Relaxed point defects in Ca2AlO4 (I4/mmm)

Each is one defect in a periodic cell, named by the atoms that it adds and removes. Nearby atoms may have rearranged, and its site needn't be the most stable one. Unless it was free, the lattice is the bulk crystal's, which may come from another functional.

One O vacancy (Al9Ca18O35, net moment 7 μB), relaxed in r2SCAN:
62
Lattice="-5.548 -5.548 -5.8644 -5.548 5.548 -5.8644 5.548 5.548 -5.8644" pbc="T T T"
O -3.692 3.721 -13.652
O -3.647 7.397 -13.624
Ca -9.158 1.849 -13.463
Ca -1.938 1.849 -13.463
Ca -5.548 1.849 -13.397
Ca -1.869 5.563 -13.402
Al -7.397 0.011 -11.729
Al -3.699 0.011 -11.729
O -9.296 0.151 -11.729
O -1.8 0.151 -11.729
O -7.323 1.849 -11.729
O -3.773 1.849 -11.729
O -1.8 3.547 -11.729
Al -7.397 3.688 -11.729
O -5.548 3.748 -11.729
Al -3.699 3.688 -11.729
O -3.651 5.532 -11.729
O -1.84 7.397 -11.729
Ca -5.548 1.849 -10.061
Ca -1.869 5.563 -10.056
Ca -9.158 1.849 -9.995
Ca -1.938 1.849 -9.995
O 0 0.233 -9.902
O 0 3.466 -9.902
O -7.404 -0.022 -9.806
O -3.692 -0.022 -9.806
O -3.692 3.721 -9.806
O -3.647 7.397 -9.834
O 0 7.397 -9.801
O -1.856 -1.827 -7.788
O -5.548 1.849 -7.792
O -1.901 1.849 -7.76
O -1.856 5.526 -7.788
O 1.856 5.526 -7.788
O -5.548 -2.082 -7.691
Ca 0 0.024 -7.552
Ca 0 3.674 -7.552
Ca -3.679 0.015 -7.537
Ca -3.679 3.683 -7.537
Ca 3.679 3.683 -7.537
O -3.748 -2.001 -5.864
Al -5.548 -1.732 -5.864
O -5.548 0.015 -5.864
O -1.897 -0.016 -5.864
Al -5.548 1.849 -5.864
O -3.708 1.849 -5.864
Al -1.849 1.849 -5.864
O 0 1.849 -5.864
Al 1.849 1.849 -5.864
O -5.548 3.684 -5.864
O -1.897 3.715 -5.864
O 1.897 3.715 -5.864
Al -5.548 5.431 -5.864
O 0 5.499 -5.864
Ca -3.679 0.015 -4.192
Ca 0 0.024 -4.177
Ca -3.679 3.683 -4.192
Ca 0 3.674 -4.177
Ca 3.679 3.683 -4.192
O -1.901 1.849 -3.969
O -1.856 -1.827 -3.941
O 0 0.233 -1.827
